Relaxed point defects in Tl4CaTe3 (I4/mcm)

Each is one defect in a periodic cell, named by the atoms that it adds and removes. Nearby atoms may have rearranged, and its site needn't be the most stable one. Unless it was free, the lattice is the bulk crystal's, which may come from another functional.

One Te vacancy (Ca8Te23Tl32, charge +2), relaxed in r2SCAN+rVV10:
63
Lattice="-8.8446 -8.8446 0 8.8446 -8.8446 0 0 0 13.0062" pbc="T T T"
Te 1.47 -14.77 0.021
Te -1.491 -11.813 0.02
Te 2.959 -10.329 0.01
Te 5.942 -7.378 0.026
Te -5.949 -10.303 0.073
Te -1.469 -2.896 0.052
Tl -1.378 -14.406 2.123
Tl 1.245 -11.925 2.097
Tl 5.566 -10.206 2.119
Tl -3.122 -10.127 2.087
Tl 3.096 -7.608 2.062
Tl -5.555 -7.509 2.078
Tl -1.277 -5.727 2.065
Tl 1.35 -3.278 2.136
Te -4.424 -13.242 3.245
Te -0.003 -8.858 3.247
Te 4.419 -13.244 3.255
Tl 1.376 -14.406 4.367
Tl -1.255 -11.93 4.402
Tl -5.573 -10.208 4.374
Tl 3.121 -10.127 4.41
Tl -3.107 -7.606 4.434
Tl 5.545 -7.506 4.418
Tl 1.274 -5.722 4.432
Tl -1.362 -3.28 4.358
Te 5.943 -10.303 6.423
Te 1.461 -2.896 6.444
Te -1.476 -14.77 6.477
Te 1.483 -11.813 6.475
Te -2.966 -10.328 6.486
Ca -0.002 -8.845 6.516
Te -5.951 -7.379 6.47
Te 2.955 -7.36 6.53
Te -1.487 -5.877 6.507
Ca -4.425 -4.424 6.525
Ca 4.409 -4.413 6.529
Ca -0.003 -17.684 6.693
Tl 1.274 -14.544 8.597
Tl -1.318 -12.044 8.61
Tl -5.714 -10.089 8.581
Tl 3.145 -10.104 8.599
Tl -3.156 -7.552 8.63
Tl 5.699 -7.537 8.616
Tl 1.258 -5.671 8.621
Tl -1.319 -3.152 8.588
Te -0.005 -17.662 9.745
Te -0.004 -8.791 9.749
Te -4.429 -4.441 9.75
Te 4.422 -4.439 9.757
Tl -1.288 -14.54 10.905
Tl 1.315 -12.05 10.894
Tl -3.156 -10.11 10.903
Tl 5.704 -10.095 10.921
Tl -5.706 -7.533 10.887
Tl 3.154 -7.547 10.875
Tl -1.269 -5.665 10.883
Tl 1.314 -3.154 10.912
Ca -0.004 -17.683 12.804
Ca -0.004 -8.847 12.982
Te -2.961 -7.361 12.972
Te 1.48 -5.878 12.995
Ca -4.416 -4.415 12.979
Ca 4.418 -4.424 12.982

One Te vacancy (Ca8Te23Tl32, charge -2), relaxed in r2SCAN+rVV10:
63
Lattice="-8.8446 -8.8446 0 8.8446 -8.8446 0 0 0 13.0062" pbc="T T T"
Te -1.572 -11.799 0.016
Te -5.924 -10.322 0.014
Ca -0.173 -8.807 0.01
Te 5.921 -7.392 0.042
Te 1.455 -5.922 0.027
Ca 8.826 -8.856 0.065
Te -1.566 -2.954 0.061
Tl 3.064 -8.512 1.281
Tl 1.409 -11.87 1.781
Tl -1.249 -14.453 2.125
Tl -5.744 -7.546 2.1
Tl -1.356 -5.708 2.133
Tl 1.304 -3.171 2.109
Tl -3.22 -10.153 2.207
Tl 5.966 -10.184 2.494
Te -4.42 -13.218 3.207
Te 4.386 -13.219 3.165
Te -0.062 -8.931 3.239
Te -8.778 -8.871 3.304
Tl 1.537 -5.99 3.979
Tl 1.348 -14.388 4.319
Tl -1.099 -11.946 4.321
Tl 3.083 -9.977 4.313
Tl 5.534 -7.414 4.313
Tl -5.777 -10.046 4.429
Tl -3.277 -7.556 4.494
Tl -1.046 -3.31 4.513
Ca 4.444 -13.222 6.433
Te 5.928 -10.33 6.422
Te -1.526 -14.707 6.502
Ca -4.386 -13.204 6.46
Te 1.513 -11.748 6.465
Te -2.883 -10.29 6.476
Ca -0.006 -8.802 6.526
Te 2.925 -7.338 6.513
Te -1.493 -5.909 6.52
Te 1.49 -2.943 6.495
Ca -0.053 -17.578 6.574
Te -5.952 -7.26 6.644
Tl 3.14 -10.186 8.648
Tl -5.697 -10.125 8.551
Tl -3.23 -7.556 8.59
Tl -1.279 -3.197 8.558
Tl -1.221 -11.981 8.674
Tl 5.525 -7.441 8.658
Tl 1.46 -14.125 8.891
Tl 1.502 -5.781 8.858
Te -4.398 -13.214 9.73
Te -4.369 -4.388 9.74
Te -0.042 -8.857 9.821
Te 8.777 -8.871 9.836
Tl -5.843 -7.648 10.773
Tl -1.26 -5.721 10.84
Tl -1.257 -14.555 10.867
Tl -3.172 -10.084 10.868
Tl 1.205 -3.114 10.944
Tl 5.701 -9.968 10.973
Tl 2.998 -7.879 11.022
Tl 1.512 -11.648 11.399
Te 1.461 -14.772 12.934
Te -3.007 -7.363 12.949
Ca -4.424 -4.517 12.969
Ca 4.363 -4.508 12.983

One Te vacancy (Ca8Te23Tl32, charge +1, atomic moments summing to 0.3 μB), relaxed in r2SCAN+rVV10:
63
Lattice="-8.8446 -8.8446 0 8.8446 -8.8446 0 0 0 13.0062" pbc="T T T"
Te 1.465 -14.748 0.002
Te -1.482 -11.819 0.033
Te 2.96 -10.327 0.016
Te -1.473 -2.905 0.04
Te -5.931 -10.296 0.061
Tl -1.313 -14.528 2.13
Tl 1.265 -11.947 2.135
Tl 5.641 -10.162 2.12
Tl -3.134 -10.113 2.093
Tl -5.676 -7.553 2.09
Tl 3.12 -7.583 2.082
Tl -1.266 -5.714 2.072
Tl 1.326 -3.189 2.162
Te -4.424 -13.243 3.247
Te -0.002 -8.85 3.246
Te 4.417 -13.244 3.253
Tl -1.339 -3.193 4.33
Tl 1.308 -14.528 4.366
Tl -1.274 -11.949 4.364
Tl -5.648 -10.166 4.376
Tl 3.131 -10.115 4.405
Tl -3.131 -7.582 4.416
Tl 5.665 -7.547 4.404
Tl 1.261 -5.708 4.425
Te 5.924 -10.296 6.433
Te -1.472 -14.75 6.493
Ca 4.412 -13.267 6.51
Te 1.475 -11.821 6.463
Te -2.965 -10.326 6.482
Ca -0.008 -8.849 6.512
Te -5.927 -7.375 6.501
Te 2.941 -7.362 6.53
Te -1.486 -5.885 6.51
Ca 4.413 -4.417 6.509
Te 1.465 -2.906 6.457
Ca 0.003 -17.68 6.626
Tl 1.286 -14.535 8.612
Tl -1.311 -12.026 8.6
Tl -5.699 -10.11 8.595
Tl 3.108 -10.099 8.579
Tl -3.154 -7.562 8.625
Tl 5.686 -7.543 8.606
Tl 1.262 -5.677 8.621
Tl -1.306 -3.152 8.577
Te -0.005 -17.652 9.746
Te -0.005 -8.787 9.749
Te -4.424 -4.437 9.754
Te 4.419 -4.436 9.754
Tl -1.298 -14.53 10.89
Tl 1.309 -12.031 10.903
Tl -3.12 -10.103 10.921
Tl 5.688 -10.116 10.906
Tl 3.152 -7.558 10.879
Tl -5.691 -7.541 10.896
Tl -1.273 -5.673 10.882
Tl 1.3 -3.155 10.923
Ca 8.836 -8.835 12.867
Ca -4.419 -13.267 12.998
Ca 0.003 -8.85 12.986
Te -2.948 -7.364 12.973
Te 5.922 -7.375 13.003
Te 1.477 -5.885 12.991
Ca -4.418 -4.418 13

One Te vacancy (Ca8Te23Tl32, charge -1, atomic moments summing to 0.4 μB), relaxed in r2SCAN+rVV10:
63
Lattice="-8.8446 -8.8446 0 8.8446 -8.8446 0 0 0 13.0062" pbc="T T T"
Te -1.552 -11.796 0.004
Te -5.911 -10.327 0.021
Ca -0.208 -8.801 0.027
Te 1.452 -5.951 0.021
Te -1.559 -2.955 0.035
Te 5.912 -7.41 0.057
Ca -0.009 -0.011 0.064
Tl 3.014 -8.454 1.425
Tl 1.387 -11.822 1.788
Tl -1.256 -14.449 2.107
Tl -5.745 -7.548 2.097
Tl -1.377 -5.661 2.13
Tl 1.301 -3.178 2.098
Tl -3.22 -10.194 2.203
Tl 5.945 -10.199 2.428
Te -4.424 -13.229 3.206
Te 4.379 -13.219 3.176
Te -0.033 -8.926 3.24
Te -8.804 -8.869 3.3
Tl 1.502 -5.958 4.037
Tl 1.327 -14.385 4.349
Tl 5.584 -7.435 4.304
Tl -1.128 -11.98 4.36
Tl -5.776 -10.049 4.418
Tl 3.141 -10.028 4.395
Tl -3.224 -7.577 4.455
Tl -1.051 -3.275 4.522
Ca -4.4 -13.208 6.447
Te 5.931 -10.329 6.429
Ca -4.394 -4.393 6.436
Te -1.528 -14.717 6.521
Te 1.5 -11.758 6.498
Te -2.891 -10.294 6.464
Ca 0.001 -8.815 6.538
Te 2.935 -7.339 6.515
Te -1.481 -5.913 6.511
Te 1.485 -2.931 6.505
Ca -0.034 -17.59 6.575
Te -5.936 -7.276 6.594
Tl -5.676 -10.113 8.55
Tl 3.218 -10.162 8.585
Tl -3.208 -7.526 8.612
Tl -1.301 -3.202 8.582
Tl -1.28 -11.996 8.686
Tl 5.557 -7.418 8.658
Tl 1.438 -14.223 8.818
Tl 1.438 -5.721 8.764
Te -4.446 -13.231 9.733
Te 4.445 -13.231 9.733
Te -0.02 -8.857 9.83
Te 8.804 -8.855 9.832
Tl -5.814 -7.633 10.814
Tl -1.234 -14.576 10.897
Tl -3.182 -10.088 10.883
Tl 5.736 -9.964 10.944
Tl -1.238 -5.741 10.863
Tl 1.233 -3.115 10.934
Tl 3.004 -7.852 10.999
Tl 1.468 -11.634 11.302
Te 1.455 -14.754 12.941
Te -3.021 -7.346 12.964
Ca -4.432 -4.494 12.96
Ca 4.372 -4.522 12.983

One Ca vacancy (Ca7Te24Tl32, charge -2), relaxed in r2SCAN+rVV10:
63
Lattice="-8.8446 -8.8446 0 8.8446 -8.8446 0 0 0 13.0062" pbc="T T T"
Te -1.456 -11.789 0.023
Te -5.797 -10.365 0.01
Te -2.934 -7.386 0.01
Ca -4.423 -4.422 0.001
Ca 4.419 -4.422 0
Te -1.532 -3.049 0.029
Tl -1.123 -14.736 2.003
Tl 5.865 -9.984 2.025
Tl -5.979 -7.74 2.039
Tl 1.118 -2.906 2.031
Tl 1.27 -11.934 2.089
Tl -3.168 -10.135 2.079
Tl 3.086 -7.599 2.074
Tl -1.288 -5.688 2.1
Te -4.424 -13.256 3.278
Te 4.424 -13.244 3.274
Te -0.001 -8.868 3.26
Te 8.812 -8.866 3.327
Tl -1.31 -12.026 4.307
Tl 3.226 -10.168 4.338
Tl -3.196 -7.58 4.341
Tl 1.349 -14.443 4.411
Tl -5.67 -10.198 4.384
Tl 5.672 -7.542 4.4
Tl 1.335 -5.574 4.355
Tl -1.324 -3.144 4.389
Te -1.485 -14.729 6.505
Ca 4.418 -13.267 6.503
Te 1.511 -11.757 6.494
Te -2.914 -10.349 6.481
Te 5.891 -10.322 6.508
Ca -0.003 -8.842 6.5
Te -5.896 -7.366 6.496
Te 2.906 -7.337 6.521
Te -1.517 -5.927 6.51
Ca 4.421 -4.422 6.504
Te 1.482 -2.96 6.497
Ca 0 0 6.498
Tl 1.317 -14.547 8.612
Tl -1.337 -12.109 8.647
Tl -5.68 -10.147 8.605
Tl 5.673 -7.496 8.617
Tl -1.357 -3.245 8.594
Tl 3.182 -10.101 8.662
Tl -3.229 -7.523 8.663
Tl 1.304 -5.657 8.698
Te -8.817 -8.817 9.672
Te -0.002 -8.821 9.738
Te -4.43 -4.443 9.731
Te 4.424 -4.433 9.728
Tl 1.291 -12.004 10.902
Tl -3.093 -10.09 10.928
Tl 3.168 -7.547 10.922
Tl -1.28 -5.752 10.915
Tl -1.123 -14.777 10.973
Tl 5.974 -9.949 10.967
Tl -5.864 -7.701 10.979
Tl 1.115 -2.95 11.002
Te 1.527 -14.638 12.977
Te 2.93 -10.302 12.995
Ca -0.002 -8.843 13.002
Te 5.792 -7.323 12.991
Te 1.451 -5.898 12.978

One interstitial Te atom (Ca8Te25Tl32, charge -2), loosely relaxed in r2SCAN+rVV10:
65
Lattice="-8.8446 -8.8446 0 8.8446 -8.8446 0 0 0 13.0062" pbc="T T T"
Te 2.885 -10.302 0.049
Ca -0.048 -8.893 0.034
Te 5.87 -7.353 0.043
Ca 4.423 -4.449 0.02
Te -1.526 -11.791 0.072
Tl -1.162 -5.313 1.377
Tl -5.758 -7.709 1.748
Tl 1.17 -3.032 2.038
Tl -1.201 -14.541 2.084
Tl 5.714 -10.08 2.14
Tl 3.109 -7.695 2.089
Tl 1.423 -12.188 2.181
Tl -3.021 -9.995 2.406
Te 4.537 -12.955 3.051
Te -4.353 -13.328 3.263
Te 0.123 -9.13 3.276
Te -0.013 -0.09 3.289
Tl -1.639 -6.661 3.974
Tl -5.806 -10.318 4.279
Tl 1.527 -5.566 4.271
Tl 1.508 -14.911 4.397
Tl -1.166 -12.149 4.436
Tl 3.237 -10.191 4.421
Tl 5.672 -7.536 4.368
Te -4.322 -7.566 4.459
Tl -1.262 -3.233 4.47
Ca -4.474 -4.894 6.317
Te 1.511 -11.912 6.417
Te -1.513 -14.765 6.534
Te -2.948 -10.436 6.469
Te 5.855 -10.408 6.481
Ca 0.009 -8.959 6.534
Te 2.885 -7.38 6.465
Ca 4.418 -4.438 6.514
Ca 8.694 -8.905 6.624
Te 1.436 -3.026 6.578
Te -1.433 -5.937 6.938
Te -6.331 -7.416 7.137
Tl 3.227 -10.375 8.541
Tl -3.256 -7.875 8.538
Tl 5.534 -7.524 8.503
Tl -1.467 -12.013 8.653
Tl -5.759 -10.291 8.71
Tl 1.361 -5.734 8.679
Tl -1.468 -3.161 8.707
Tl 1.085 -14.282 8.802
Te -4.491 -4.503 9.686
Te -0.068 -8.842 9.758
Te 8.722 -8.827 9.85
Te 4.377 -4.494 9.752
Tl -1.388 -5.854 10.65
Tl 5.732 -9.838 10.822
Tl 3.044 -7.772 10.813
Tl -5.795 -7.592 10.758
Tl -1.434 -14.521 10.883
Tl 1.143 -11.837 10.905
Tl 1.175 -3.237 10.881
Tl -3.158 -10.136 10.987
Te 1.385 -14.613 12.778
Te -1.55 -2.721 12.818
Ca 4.368 -13.195 12.866
Te -5.926 -10.456 12.917
Te -2.986 -7.391 12.935
Te 1.553 -5.988 12.871
Ca 0.026 -17.586 13.003

One interstitial Ca atom (Ca9Te24Tl32, charge +2), loosely relaxed in r2SCAN+rVV10:
65
Lattice="-8.8446 -8.8446 0 8.8446 -8.8446 0 0 0 13.0062" pbc="T T T"
Te 1.462 -14.78 0.023
Te -1.507 -11.8 0.03
Te -5.987 -10.41 0.023
Ca 4.431 -4.454 -0.001
Te 2.935 -10.277 0.05
Te 5.876 -7.403 0.058
Tl 0.673 -3.72 1.458
Tl -1.473 -5.872 1.977
Tl -1.269 -14.519 2.119
Tl 1.198 -11.887 2.106
Tl 5.73 -10.16 2.097
Tl -3.093 -10.004 2.069
Tl 3.054 -7.628 2.084
Tl -5.682 -7.526 2.137
Ca -6.501 -10.845 3.144
Te -4.437 -13.167 3.246
Te -8.836 -8.851 3.184
Te -0.04 -8.821 3.208
Te -4.401 -4.413 3.231
Tl 5.69 -7.533 4.333
Tl 1.314 -5.639 4.335
Tl -1.248 -3.165 4.342
Tl 1.346 -14.42 4.386
Tl -1.304 -11.905 4.408
Tl 3.202 -10.164 4.365
Tl -2.947 -7.246 4.411
Tl -4.839 -9.563 5.162
Te 1.614 -2.787 6.302
Ca 0.051 -17.6 6.427
Te -1.454 -14.697 6.424
Te 1.517 -11.798 6.446
Te 5.96 -10.257 6.397
Te 2.985 -7.315 6.44
Ca -4.386 -13.228 6.507
Ca 4.491 -13.159 6.535
Ca 0.106 -8.818 6.493
Te -5.875 -7.184 6.641
Te -1.386 -5.83 6.58
Te -2.682 -10.355 6.862
Tl 3.136 -10.078 8.505
Tl 5.76 -7.493 8.507
Tl -1.217 -3.064 8.547
Tl -3.166 -7.469 8.648
Tl 1.313 -5.762 8.595
Tl -1.225 -12.328 8.732
Tl -5.797 -10.058 8.692
Tl 1.367 -14.477 8.798
Te -0.004 -17.677 9.705
Te 4.413 -13.219 9.744
Te 0.075 -8.827 9.723
Te -4.407 -13.275 9.754
Tl -3.062 -10.154 10.784
Tl 5.675 -9.997 10.764
Tl 3.247 -7.598 10.767
Tl -1.308 -5.727 10.764
Tl 1.342 -3.249 10.799
Tl -5.712 -7.588 10.936
Tl -1.252 -14.695 10.996
Tl 1.281 -11.907 10.952
Te 1.472 -6.034 12.797
Te -1.636 -2.95 12.785
Ca -0.041 -8.89 12.925
Te -3.016 -7.395 12.877
Ca 4.32 -13.246 12.959
Ca -0.031 -0.041 12.963

One interstitial Ca atom (Ca9Te24Tl32, charge +1, atomic moments summing to 0.4 μB), loosely relaxed in r2SCAN+rVV10:
65
Lattice="-8.8446 -8.8446 0 8.8446 -8.8446 0 0 0 13.0062" pbc="T T T"
Te 1.463 -14.786 0.004
Te -1.498 -11.796 0.007
Te 2.954 -10.283 0.043
Te -5.973 -10.396 0.065
Te 5.888 -7.397 0.054
Tl 0.557 -3.831 1.503
Tl -3.083 -10.002 2.035
Tl -1.263 -14.503 2.116
Tl 1.212 -11.916 2.089
Tl 5.715 -10.193 2.094
Tl 3.074 -7.615 2.067
Tl -5.676 -7.522 2.138
Tl -1.522 -5.881 2.115
Te -4.431 -13.186 3.244
Te 4.378 -13.204 3.227
Ca -6.579 -10.943 3.197
Te 0.039 -8.871 3.221
Te -8.833 -8.838 3.206
Tl 5.693 -7.554 4.332
Tl -2.864 -7.296 4.326
Tl 1.343 -14.416 4.396
Tl -1.292 -11.887 4.4
Tl 3.182 -10.147 4.363
Tl 1.302 -5.671 4.358
Tl -1.272 -3.185 4.389
Tl -4.802 -9.447 5.028
Te 1.587 -2.811 6.341
Ca 0.051 -17.6 6.441
Te -1.456 -14.688 6.415
Te 5.956 -10.258 6.415
Ca -4.381 -13.195 6.489
Ca 4.467 -13.181 6.514
Te 1.498 -11.793 6.45
Ca 0.082 -8.814 6.519
Te 2.988 -7.308 6.454
Te -1.437 -5.859 6.586
Te -5.919 -7.195 6.665
Te -2.716 -10.359 6.832
Tl 3.143 -10.1 8.513
Tl 5.739 -7.465 8.488
Tl -5.787 -10.047 8.647
Tl 1.328 -5.671 8.561
Tl -1.204 -3.08 8.554
Tl -1.232 -12.307 8.723
Tl -3.21 -7.446 8.662
Tl 1.365 -14.492 8.826
Te 0.004 -17.675 9.719
Te -4.4 -13.269 9.741
Te 4.403 -13.235 9.73
Te 0.08 -8.814 9.732
Tl 5.701 -9.958 10.736
Tl -3.061 -10.129 10.785
Tl 3.255 -7.605 10.752
Tl -1.267 -5.728 10.758
Tl 1.371 -3.205 10.821
Tl 1.281 -11.902 10.943
Tl -1.247 -14.695 10.986
Tl -5.701 -7.674 10.987
Te -1.638 -2.919 12.744
Te 1.525 -6.015 12.756
Ca 4.348 -13.257 12.947
Ca -0.006 -8.856 12.937
Te -2.952 -7.362 12.882
Ca 4.423 -4.446 13.003
Ca -0.034 -0.066 12.986

One interstitial Tl atom (Ca8Te24Tl33, charge +3), relaxed in r2SCAN+rVV10:
65
Lattice="-8.8446 -8.8446 0 8.8446 -8.8446 0 0 0 13.0062" pbc="T T T"
Ca -0.054 -8.828 0.016
Te -3.021 -7.377 0.02
Tl -6.426 -8.004 1.723
Tl 5.636 -10.047 1.947
Tl -1.412 -14.481 1.966
Tl -3.313 -10.2 1.972
Tl 3.189 -7.506 2.026
Tl -1.348 -5.592 2.023
Tl 1.261 -3.201 2.023
Tl 1.302 -12.073 2.071
Te 8.728 -8.916 3.138
Te 4.462 -12.998 3.17
Te 4.385 -4.388 3.157
Te 0.233 -8.991 3.278
Tl -4.771 -6.926 3.75
Tl -1.326 -11.962 4.29
Tl -1.219 -3.095 4.339
Tl 0.963 -14.517 4.434
Tl -5.693 -10.273 4.374
Tl 3.256 -10.053 4.429
Tl -2.261 -8.051 4.391
Tl 5.717 -7.565 4.377
Tl 1.299 -5.696 4.365
Te 1.506 -11.831 6.402
Te -2.91 -10.279 6.441
Te -1.445 -5.959 6.44
Ca 4.39 -4.439 6.419
Te -1.53 -14.735 6.495
Ca 4.464 -13.223 6.482
Te 5.932 -10.324 6.467
Ca 8.83 -8.857 6.482
Te 2.972 -7.354 6.497
Te -5.933 -7.32 6.502
Te 1.446 -2.975 6.456
Ca 0.179 -8.931 6.68
Tl 1.288 -14.35 8.551
Tl -1.426 -12.073 8.614
Tl -5.71 -10.188 8.575
Tl 3.167 -10.191 8.561
Tl 5.626 -7.567 8.6
Tl -3.14 -7.55 8.561
Tl 1.26 -5.718 8.564
Tl -1.316 -3.201 8.561
Te 8.822 -8.863 9.648
Te -4.445 -4.45 9.663
Te 4.373 -4.41 9.653
Te -0.019 -8.851 9.816
Tl -5.79 -7.552 10.698
Tl -1.288 -14.65 10.759
Tl 5.634 -10.156 10.836
Tl 3.044 -7.6 10.816
Tl 1.169 -3.271 10.827
Tl 1.147 -11.882 10.877
Tl -3.112 -9.986 10.893
Tl -1.333 -5.787 10.882
Ca 8.611 -8.933 12.784
Te 1.387 -14.783 12.88
Ca 4.346 -13.319 12.865
Te -6.022 -10.309 12.859
Te 5.821 -7.358 12.874
Ca 4.402 -4.436 12.871
Te -1.525 -11.798 12.961
Te 2.887 -10.345 12.972
Te 1.457 -5.902 12.962
Te -1.563 -3.012 12.962

One interstitial Tl atom (Ca8Te24Tl33, charge +1), loosely relaxed in r2SCAN+rVV10:
65
Lattice="-8.8446 -8.8446 0 8.8446 -8.8446 0 0 0 13.0062" pbc="T T T"
Ca -4.412 -13.266 0.06
Ca -4.396 -4.481 0.056
Tl -4.923 -8.385 1.589
Tl -1.219 -5.773 2.046
Tl -1.36 -14.512 2.077
Tl 1.211 -11.941 2.1
Tl 5.716 -10.161 2.055
Tl 3.158 -7.66 2.081
Tl 1.223 -3.087 2.052
Tl -2.663 -10.316 2.304
Tl 1.904 -15.426 2.667
Te 0.079 -8.912 3.13
Te -0.092 -0.173 3.115
Te -4.355 -13.267 3.294
Te -4.36 -4.393 3.311
Tl -5.61 -10.224 4.338
Tl 1.366 -5.618 4.343
Tl 3.229 -10.245 4.36
Tl 5.712 -7.614 4.378
Tl -3.222 -7.449 4.38
Tl -1.298 -3.238 4.35
Tl -1.333 -12.154 4.539
Tl 1.113 -14.106 5.136
Ca 0.036 -0.035 6.342
Te -2.955 -10.34 6.441
Te 5.93 -10.315 6.417
Ca 0.001 -8.84 6.352
Te 2.958 -7.401 6.428
Te 1.512 -2.974 6.435
Te -5.884 -7.365 6.524
Te -1.452 -5.925 6.48
Te -1.557 -14.798 6.619
Ca 4.386 -4.468 6.587
Ca -4.367 -4.392 6.616
Te 1.596 -11.63 6.719
Tl -3.009 -7.727 8.543
Tl 1.207 -5.905 8.536
Tl -1.164 -3.016 8.518
Tl -1.226 -11.956 8.59
Tl -5.786 -10.09 8.606
Tl 3.085 -9.818 8.706
Tl 5.8 -7.764 8.66
Tl 1.218 -14.736 8.767
Te 0.014 -8.838 9.634
Te 0.007 -0.025 9.608
Te -4.377 -4.458 9.805
Te 4.449 -4.462 9.8
Tl -1.359 -5.536 10.697
Tl -1.383 -14.487 10.848
Tl 1.42 -12.066 10.796
Tl -3.14 -10.225 10.849
Tl -5.484 -7.546 10.755
Tl 1.365 -3.466 10.762
Tl 5.641 -10.287 10.907
Tl 3.305 -7.405 10.929
Te 1.529 -14.805 12.707
Te -5.979 -10.453 12.763
Ca 0.124 -8.86 12.836
Te -2.755 -7.396 12.776
Ca -0.007 -0.044 12.833
Te -1.419 -11.831 12.962
Te 2.969 -10.379 12.992
Te 5.92 -7.366 12.98
Te 1.516 -5.91 13.002
Te -1.452 -3.018 12.996

One interstitial Tl atom (Ca8Te24Tl33, charge +2, atomic moments summing to 0.6 μB), loosely relaxed in r2SCAN+rVV10:
65
Lattice="-8.8446 -8.8446 0 8.8446 -8.8446 0 0 0 13.0062" pbc="T T T"
Ca -0.058 -8.838 0.015
Te -3.039 -7.371 0.019
Tl -6.173 -8.041 1.592
Tl -1.37 -14.518 1.946
Tl -3.393 -10.255 1.927
Tl 5.736 -9.982 1.976
Tl 3.182 -7.54 2.004
Tl -1.355 -5.568 2.024
Tl 1.294 -3.174 2.031
Tl 1.338 -12.073 2.129
Te 4.547 -12.878 3.156
Te 0.236 -8.997 3.25
Te 4.38 -4.378 3.171
Te -0.028 -0.055 3.165
Tl -4.956 -6.747 3.909
Tl -2.363 -8.099 4.208
Tl -1.366 -11.974 4.264
Tl 1.282 -5.721 4.35
Tl -5.698 -10.174 4.433
Tl 3.264 -10.019 4.412
Tl 5.722 -7.531 4.377
Tl -1.183 -3.082 4.351
Tl 0.886 -14.574 4.48
Te 1.515 -11.833 6.382
Te -2.933 -10.3 6.433
Te -1.505 -5.992 6.38
Ca 4.378 -4.436 6.449
Te -1.536 -14.728 6.536
Ca 4.468 -13.21 6.502
Te 5.938 -10.32 6.465
Te 2.954 -7.361 6.502
Te 1.46 -2.973 6.464
Ca -0.023 -0.025 6.516
Ca 0.118 -8.928 6.587
Te -5.968 -7.36 6.688
Tl -3.123 -7.584 8.547
Tl 1.181 -5.75 8.516
Tl -1.325 -3.228 8.544
Tl 1.279 -14.314 8.603
Tl -1.371 -12.022 8.585
Tl -5.741 -10.198 8.628
Tl 3.121 -10.176 8.561
Tl 5.633 -7.611 8.618
Te 8.802 -8.877 9.675
Te -4.443 -4.448 9.685
Te 4.391 -4.444 9.661
Te -0.015 -8.843 9.772
Tl -1.296 -14.599 10.747
Tl -5.768 -7.539 10.697
Tl 5.627 -10.167 10.847
Tl 3.034 -7.581 10.795
Tl 1.165 -3.336 10.79
Tl 1.169 -11.89 10.922
Tl -3.109 -10.043 10.873
Tl -1.356 -5.791 10.876
Te -5.993 -10.439 12.759
Ca 8.681 -8.915 12.81
Te 1.393 -14.766 12.866
Ca 4.345 -13.276 12.896
Te 5.851 -7.359 12.858
Ca 4.391 -4.474 12.864
Te -1.515 -11.805 12.988
Te 2.888 -10.321 12.994
Te 1.436 -5.923 12.954
Te -1.538 -2.999 12.959

Te in place of one Ca atom (Ca7Te25Tl32, charge +2), relaxed in r2SCAN+rVV10:
64
Lattice="-8.8446 -8.8446 0 8.8446 -8.8446 0 0 0 13.0062" pbc="T T T"
Ca -4.447 -13.231 0.016
Te -1.527 -11.785 0.002
Te 2.972 -10.28 0.007
Ca -4.427 -4.431 0.015
Te -1.437 -3.056 0.024
Tl -1.284 -14.534 2.108
Tl 1.22 -11.912 2.058
Tl 5.748 -10.218 2.141
Tl -5.769 -7.572 2.068
Tl 3.141 -7.644 2.111
Tl -1.289 -5.753 2.079
Tl 1.238 -3.132 2.095
Tl -3.083 -10.098 2.162
Te -0.01 -0.019 3.088
Te -4.417 -13.257 3.239
Te 4.425 -13.246 3.247
Te 0.002 -8.868 3.223
Tl 1.345 -14.429 4.387
Tl -1.31 -12.017 4.393
Tl -5.667 -10.179 4.356
Tl 3.157 -10.161 4.394
Tl -3.2 -7.566 4.424
Tl 5.675 -7.599 4.419
Tl 1.33 -5.664 4.388
Tl -1.291 -3.239 4.394
Ca -0.004 -0.005 6.381
Te -1.475 -14.78 6.521
Ca 4.415 -13.269 6.512
Te 1.48 -11.795 6.497
Te -2.962 -10.325 6.477
Te 5.951 -10.334 6.489
Ca -0.009 -8.847 6.485
Te -5.962 -7.365 6.529
Te 2.942 -7.374 6.523
Te -1.499 -5.904 6.505
Ca 4.42 -4.432 6.516
Te 1.469 -2.926 6.491
Tl 1.26 -14.477 8.612
Tl -1.315 -11.99 8.601
Tl -5.69 -10.097 8.578
Tl 3.156 -10.103 8.562
Tl -3.161 -7.543 8.615
Tl 5.671 -7.546 8.646
Tl 1.254 -5.703 8.587
Tl -1.341 -3.261 8.615
Te -0.009 -8.826 9.755
Te -4.439 -4.46 9.778
Te 4.416 -4.46 9.792
Te -0.002 -17.681 9.957
Tl 3.066 -7.574 10.821
Tl -1.297 -14.485 10.898
Tl 1.304 -11.952 10.917
Tl 5.692 -10.193 10.922
Tl -3.171 -10.074 10.899
Tl -5.733 -7.478 10.877
Tl -1.247 -5.773 10.948
Tl 1.3 -3.207 10.895
Te 8.793 -8.837 12.925
Te 1.423 -14.642 12.974
Te -6.016 -10.228 13.001
Ca -0.005 -8.846 12.991
Te 6.049 -7.519 12.985
Te -2.98 -7.414 12.997
Te 1.53 -5.913 13.005
